Relaxed surfaces of Mn3Co3Ge2P (P-62m)

Miller indices refer to the conventional cell with roughly a = 6.2 Å, c = 3.4 Å. A slab's termination, or an adsorbate's site, needn't be the most stable one. Unless it was free, the lattice is the bulk crystal's, which may come from another functional.

A (11-21) slab (15 Co, 10 Ge, 15 Mn and 5 P atoms, net moment 66.6 μB), relaxed in r2SCAN with the first 15 atoms held:
45
Lattice="7.0179 0 0 -1.0176 6.9438 0 0 0 24.5921" pbc="T T F"
P 0.83 0.961 10.562
Co 2.303 2.665 10.609
Ge 6 4.237 11.702
Ge 3.322 6.551 11.702
Mn 4.639 2.113 11.928
Mn 1.418 4.896 11.928
Co 2.303 0.719 12.249
Co 0.377 2.383 12.249
Mn 5.757 6.662 12.39
P 2.491 2.883 12.843
Co 3.964 4.587 12.89
Ge 6 1.53 13.983
Ge 0.643 6.159 13.983
Mn 6.3 4.035 14.209
Mn 3.079 6.818 14.209
Ge 2.849 0.568 6.988
Ge 0.149 2.901 6.988
Mn 5.246 1.285 7.42
Mn 0.511 5.377 7.42
Mn 2.627 3.04 7.678
Co 5.29 4.029 7.938
Co 3.219 5.818 7.938
P 5.335 6.174 8.052
Co 0.779 0.901 8.305
Ge 4.364 2.412 9.45
Ge 1.753 4.668 9.45
Mn 2.992 0.258 9.631
Mn -0.179 2.998 9.631
Co 5.716 0.458 9.902
Co -0.375 5.722 9.902
Mn 4.188 4.846 10.077
Co 3.929 2.549 14.589
Co 1.952 4.257 14.589
Mn 1.432 1.657 14.739
P 4.097 4.741 15.003
Co 5.581 6.459 15.114
Mn 5.558 1.556 16.484
Mn 0.734 5.725 16.484
Co 5.425 4.318 16.614
Co 3.486 5.994 16.614
Ge 3.173 0.949 16.729
Ge 0.479 3.277 16.729
Mn 2.956 3.42 16.814
Co 0.903 1.045 17.109
P 5.518 6.386 17.413

A (20-21) slab (30 Co, 20 Ge, 30 Mn and 10 P atoms, net moment 134.5 μB), relaxed in r2SCAN:
90
Lattice="6.1315 0 0 0 17.2999 0 0 0 24.7593" pbc="T T F"
Co 4.629 0.373 7.44
Ge 3.116 3.91 7.608
Ge 0.052 12.647 7.702
Mn 1.86 6.103 7.808
Mn 5.085 14.942 7.84
P 0.109 1.651 8.067
Ge 6.099 7.718 8.084
P 3.057 10.309 8.115
Ge 2.926 16.258 8.148
Mn 2.458 1.529 8.233
Mn 5.49 10.256 8.203
Co 0.827 3.731 8.372
Co 3.823 8.288 8.36
Co 3.881 12.401 8.416
Mn 4.904 5.475 8.51
Co 0.693 16.88 8.489
Mn 1.798 14.1 8.712
Co 4.63 2.724 9.104
Co 1.568 11.477 9.223
Mn 1.754 8.792 9.63
Mn 4.831 0.107 9.874
Ge 3.094 6.6 9.885
Co 0.726 6.147 10.145
Ge 0.003 15.236 10.055
Mn 2.477 4.126 10.204
Co 3.792 10.564 10.233
Co 3.778 14.807 10.227
Co 0.715 1.997 10.311
P 5.927 4.1 10.255
Mn 5.532 12.762 10.302
P 3.008 12.717 10.393
Ge 3.075 1.684 10.65
Mn 5.032 8.067 10.598
Ge 0.028 10.321 10.629
Mn 1.971 16.732 10.659
Co 4.64 5.553 11.392
Co 1.562 14.178 11.493
Ge 3.017 9.151 11.94
Mn 4.885 2.746 11.971
Mn 1.803 11.421 12.02
Ge 6.13 0.501 12.053
Co 0.735 4.49 12.2
Mn 2.434 6.717 12.299
P 0.107 6.693 12.363
Co 0.723 8.839 12.383
Co 3.789 13.287 12.376
P 3.173 15.433 12.396
Mn 5.499 15.409 12.46
Co 3.801 0.336 12.559
Ge 3.064 4.324 12.706
Mn 4.869 10.704 12.739
Mn 1.819 2.08 12.788
Ge 6.082 12.974 12.82
Co 4.628 7.947 13.266
Co 1.574 16.572 13.368
Ge 0.009 3.142 14.11
Mn 5.036 5.393 14.1
Ge 3.094 11.805 14.13
Mn 1.966 14.058 14.162
Co 3.78 2.829 14.448
P 6.074 9.408 14.366
P 2.861 0.726 14.505
Co 0.712 7.318 14.533
Mn 2.467 9.364 14.458
Co 0.726 11.562 14.526
Mn 5.543 0.7 14.556
Co 3.791 15.978 14.614
Ge 3.069 6.89 14.705
Mn 1.765 4.718 14.885
Ge 0.028 15.526 14.874
Mn 4.82 13.333 15.129
Co 4.634 10.648 15.536
Co 1.565 2.102 15.656
Mn 4.864 8.025 16.048
Mn 1.839 16.651 16.25
Co 3.759 5.246 16.27
Co 0.816 9.724 16.344
Co 3.892 1.095 16.388
Co 0.758 13.837 16.399
Mn 5.523 3.297 16.526
Ge 5.992 5.868 16.612
P 6.122 11.816 16.645
Mn 2.424 11.869 16.556
P 3.174 3.175 16.693
Ge 3.034 14.408 16.675
Mn 2.019 7.183 16.92
Mn 4.926 16.023 16.951
Ge 3.118 9.478 17.057
Ge 0.051 0.915 17.151
Co 1.564 4.453 17.319

A (10-11) slab (24 Co, 16 Ge, 24 Mn and 8 P atoms, net moment 107.3 μB), relaxed in r2SCAN:
72
Lattice="6.1315 0 0 0 12.6258 0 0 0 25.7671" pbc="T T F"
Co 4.634 0.482 7.584
Mn 4.936 2.99 7.682
Mn 1.881 9.299 7.792
Ge 3.099 11.365 7.803
Ge 0.073 5.086 7.971
Co 3.935 5.568 8.25
Co 0.826 11.906 8.27
P 0.214 1.303 8.481
P 3.088 7.486 8.536
Mn 2.552 1.124 8.696
Mn 5.572 7.44 8.664
Ge 5.926 9.869 8.742
Ge 2.89 3.555 8.765
Co 0.723 3.177 9.493
Co 3.766 9.462 9.487
Mn 1.804 5.667 9.662
Mn 4.877 11.939 9.718
Co 4.611 1.96 10.067
Co 1.542 8.309 10.14
Mn 4.869 4.551 10.303
Mn 1.822 10.887 10.285
Co 0.734 0.785 10.644
Co 3.797 7.092 10.641
Ge 3.039 0.37 11.016
Ge 6.104 6.688 10.995
Mn 2.493 2.794 11.401
Mn 5.552 9.109 11.412
P 0.04 2.705 11.539
P 3.121 8.996 11.563
Ge 3.019 5.209 11.886
Ge 6.105 11.525 11.91
Co 0.721 4.718 12.071
Co 3.794 11.02 12.088
Mn 4.886 0.974 12.61
Mn 1.79 7.27 12.639
Co 4.615 3.708 12.9
Co 1.549 9.99 12.867
Mn 4.856 6.429 13.128
Mn 1.82 0.099 13.157
Co 0.729 2.679 13.679
Co 3.786 8.981 13.696
Ge 3.039 2.174 13.857
Ge 6.085 8.489 13.881
P 0.055 4.703 14.204
P 3.105 10.993 14.228
Mn 2.487 4.59 14.355
Mn 5.559 10.904 14.366
Ge 6.105 0.703 14.751
Ge 3.039 7.011 14.772
Co 3.799 0.287 15.123
Co 0.731 6.607 15.126
Mn 4.888 2.812 15.482
Mn 1.804 9.148 15.464
Co 4.608 5.39 15.627
Co 1.546 11.738 15.7
Mn 1.812 1.759 16.05
Mn 4.87 8.032 16.105
Co 0.7 4.237 16.28
Co 3.789 10.522 16.274
Ge 2.861 3.83 17.025
Ge 5.955 10.144 17.002
Mn 2.506 6.259 17.103
Mn 5.618 12.575 17.071
P 0.022 6.213 17.231
P 3.28 12.396 17.286
Co 3.892 1.792 17.497
Co 0.869 8.131 17.517
Ge 3.139 8.613 17.796
Ge 0.033 2.333 17.964
Mn 4.946 4.4 17.975
Mn 1.87 10.708 18.085
Co 1.568 0.59 18.183

A (10-10) slab (6 Co, 4 Ge, 6 Mn and 2 P atoms, net moment 27.2 μB), relaxed in r2SCAN:
18
Lattice="3.4141 0 0 0 6.1315 0 0 0 23.8468" pbc="T T F"
Ge 0 3.089 7.202
Mn 1.707 1.234 7.274
Co 0 5.347 7.998
Mn 1.707 3.623 9.142
Co 0 1.48 9.247
P 1.707 6.096 9.337
Co 0 5.424 10.582
Ge 0 3.104 10.997
Mn 1.707 1.26 11.402
Mn 1.707 4.326 12.445
Ge 0 0.039 12.85
Co 0 2.359 13.265
P 1.707 3.03 14.51
Co 0 4.546 14.599
Mn 1.707 0.557 14.705
Co 0 2.281 15.849
Ge 0 0.023 16.645
Mn 1.707 4.3 16.572
